Relaxed structures: R-3m RbLuS2(0001) on R-3c Al2O3(0001)

4 cells of RbLuS2(0001) on 3 of Al2O3(0001), with [11-20] along [10-10]; the film is strained by +4.2% and +4.2% in the plane and −2.1% along its normal. The learned potential PET-MAD placed the film on the substrate, for up to three pairs of terminations. DFT then relaxed up to 6 Å on each side of the interface, with the rest of the substrate held and the rest of the film rigid, and the same atoms of each slab alone.

The interface (48 Al, 12 Lu, 72 O, 12 Rb and 24 S atoms), relaxed in r2SCAN+rVV10:
168
Lattice="0 8.2256 0 -7.1236 -4.1128 0 0 0 53.76" pbc="T T F"
Al -2.374 -1.37 7.28
Al -4.748 2.742 7.28
Al 0.001 2.742 7.28
O -6.32 -2.845 7.473
O -4.053 -1.332 7.472
O -6.249 0.062 7.473
O -1.5 0.062 7.473
O -3.945 1.268 7.473
O -6.427 2.781 7.472
O -1.678 2.781 7.472
O -3.874 4.175 7.473
O -1.571 5.381 7.473
Al -2.374 1.37 8.355
Al -4.749 5.483 8.355
Al 0 5.483 8.355
Al -4.749 0 8.619
Al 0 0 8.619
Al -2.374 4.112 8.619
O -5.489 -1.463 9.619
O -3.112 0.089 9.619
O -5.646 1.371 9.62
O -0.896 1.371 9.62
O -3.115 2.649 9.619
O -5.486 4.202 9.619
O -0.737 4.202 9.619
O -3.271 5.484 9.62
O -0.74 6.762 9.619
Al -4.749 2.741 10.494
Al 0 2.741 10.494
Al -2.374 6.854 10.494
Al -4.749 -2.742 10.951
Al -2.375 1.371 10.951
Al 0 5.484 10.951
O -6.396 -2.631 11.796
O -3.829 -1.371 11.796
O -6.396 -0.111 11.796
O -1.647 -0.111 11.796
O -4.022 1.482 11.796
O -6.203 2.742 11.796
O -1.454 2.742 11.796
O -4.022 4.001 11.796
O -1.647 5.595 11.796
Al -4.749 0 12.635
Al 0 0 12.635
Al -2.374 4.113 12.635
Al -2.374 -1.371 13.117
Al -4.749 2.742 13.117
Al 0 2.742 13.117
O -5.476 -1.259 13.955
O -3.295 0 13.955
O -5.476 1.26 13.955
O -0.727 1.259 13.955
O -3.102 2.853 13.955
O -5.669 4.113 13.955
O -0.92 4.113 13.955
O -3.102 5.372 13.955
O -0.727 6.966 13.955
Al -4.749 -2.742 14.793
Al -2.374 1.371 14.793
Al 0 5.484 14.793
Al -4.749 0 15.276
Al 0 0 15.276
Al -2.374 4.113 15.276
O -6.203 -2.742 16.114
O -4.022 -1.482 16.114
O -6.396 0.111 16.114
O -1.647 0.111 16.114
O -3.829 1.371 16.114
O -6.396 2.63 16.114
O -1.647 2.631 16.114
O -4.022 4.224 16.114
O -1.454 5.484 16.114
Al -2.374 -1.371 16.952
Al -4.749 2.742 16.952
Al 0 2.742 16.952
Al -4.749 -2.742 17.435
Al -2.374 1.371 17.435
Al 0 5.484 17.435
O -5.669 -1.371 18.273
O -3.102 -0.111 18.273
O -5.476 1.482 18.273
O -0.727 1.482 18.273
O -3.295 2.742 18.273
O -5.476 4.001 18.273
O -0.727 4.001 18.273
O -3.102 5.595 18.273
O -0.92 6.855 18.273
Al -4.767 -0.029 19.129
Al -0.014 0.028 19.144
Al -2.344 4.115 19.143
Al -4.747 2.742 19.453
Al -0.005 2.743 19.605
Al -2.368 6.855 19.629
O -4.035 -1.258 20.438
O -1.445 0.012 20.444
O -1.639 5.359 20.441
O -6.387 -2.829 20.452
O -6.221 -0.008 20.455
O -4.027 1.363 20.507
O -6.296 2.808 20.504
O -1.641 2.837 20.462
O -3.909 4.059 20.502
Al -4.748 -2.703 21.487
Al -2.347 1.362 21.521
Al -0.032 5.466 21.525
Al -4.728 -0.036 21.745
Al -0.038 0.001 21.777
Al -2.365 4.141 21.777
Al -4.766 2.738 21.968
O -5.603 1.323 22.535
O -5.537 4.197 22.519
O -3.131 0.031 22.585
O -3.129 2.711 22.579
O -3.201 5.509 22.586
O -0.736 6.811 22.599
O -5.457 -1.406 22.679
O -0.871 1.323 22.659
O -0.808 4.202 22.657
Al -0.009 2.746 22.929
Al -2.319 6.863 23.33
Rb -4.26 1.061 24.809
Rb -4.376 4.599 24.804
S -2.483 -1.321 25.831
S -6.575 -3.263 26.802
S -6.534 0.781 26.79
S -2.968 2.863 26.866
Lu -1.762 4.949 27.903
Lu -1.757 0.821 27.976
Lu -5.399 2.867 28.12
Lu -5.603 -1.246 28.169
S -4.151 0.725 29.387
S -4.145 5.014 29.37
S -0.7 6.975 29.399
S -0.699 2.872 29.483
Rb -6.585 -3.304 31.732
Rb -3.023 -1.248 31.732
Rb -6.585 0.809 31.732
Rb -3.023 2.865 31.732
S -5.398 -1.248 34.073
S -1.836 0.808 34.073
S -5.398 2.865 34.073
S -1.836 4.921 34.073
Lu -4.21 0.808 35.452
Lu -0.648 2.865 35.452
Lu -4.21 4.921 35.452
Lu -0.648 6.978 35.452
S -6.585 -3.305 36.83
S -3.024 -1.248 36.83
S -6.585 0.808 36.83
S -3.024 2.865 36.83
Rb -5.398 -1.248 39.171
Rb -1.836 0.808 39.171
Rb -5.398 2.865 39.171
Rb -1.836 4.921 39.171
S -4.225 0.807 41.445
S -0.636 2.863 41.445
S -4.225 4.92 41.445
S -0.636 6.976 41.445
Lu -3.001 -1.251 42.817
Lu -3.001 2.862 42.817
Lu -6.613 -3.311 42.862
Lu -6.613 0.802 42.862
S -5.388 -1.251 44.235
S -1.844 0.807 44.215
S -5.388 2.862 44.235
S -1.844 4.92 44.215
Rb -4.189 0.805 46.249
Rb -4.189 4.918 46.249

The strained slab of R-3m RbLuS2(0001) alone (12 Lu, 12 Rb and 24 S atoms), relaxed in r2SCAN+rVV10:
48
Lattice="0 8.2256 0 -7.1236 -4.1128 0 0 0 35.84" pbc="T T F"
Rb -4.243 0.748 7.143
Rb -4.243 4.858 7.143
S -6.588 -3.365 9.143
S -3.04 -1.309 9.117
S -6.588 0.748 9.143
S -3.04 2.803 9.118
Lu -5.436 -1.31 10.528
Lu -1.814 0.746 10.484
Lu -5.436 2.803 10.528
Lu -1.813 4.859 10.484
S -4.205 0.746 11.882
S -0.674 2.802 11.883
S -4.205 4.859 11.882
S -0.674 6.915 11.883
Rb -6.593 -3.365 14.2
Rb -3.031 -1.309 14.2
Rb -6.593 0.747 14.2
Rb -3.031 2.804 14.2
S -5.406 -1.309 16.541
S -1.844 0.747 16.541
S -5.406 2.804 16.541
S -1.844 4.86 16.541
Lu -4.217 0.747 17.92
Lu -0.656 2.804 17.92
Lu -4.217 4.86 17.92
Lu -0.656 6.917 17.92
S -6.593 -3.366 19.298
S -3.031 -1.309 19.298
S -6.593 0.747 19.298
S -3.031 2.803 19.298
Rb -5.405 -1.309 21.639
Rb -1.844 0.747 21.639
Rb -5.405 2.804 21.639
Rb -1.844 4.86 21.639
S -4.233 0.746 23.913
S -0.644 2.802 23.913
S -4.233 4.859 23.913
S -0.644 6.915 23.913
Lu -6.621 -3.372 25.33
Lu -3.008 -1.312 25.285
Lu -6.621 0.741 25.33
Lu -3.008 2.801 25.285
S -5.396 -1.312 26.704
S -1.852 0.746 26.684
S -5.396 2.801 26.704
S -1.852 4.859 26.684
Rb -4.197 0.744 28.718
Rb -4.197 4.857 28.718
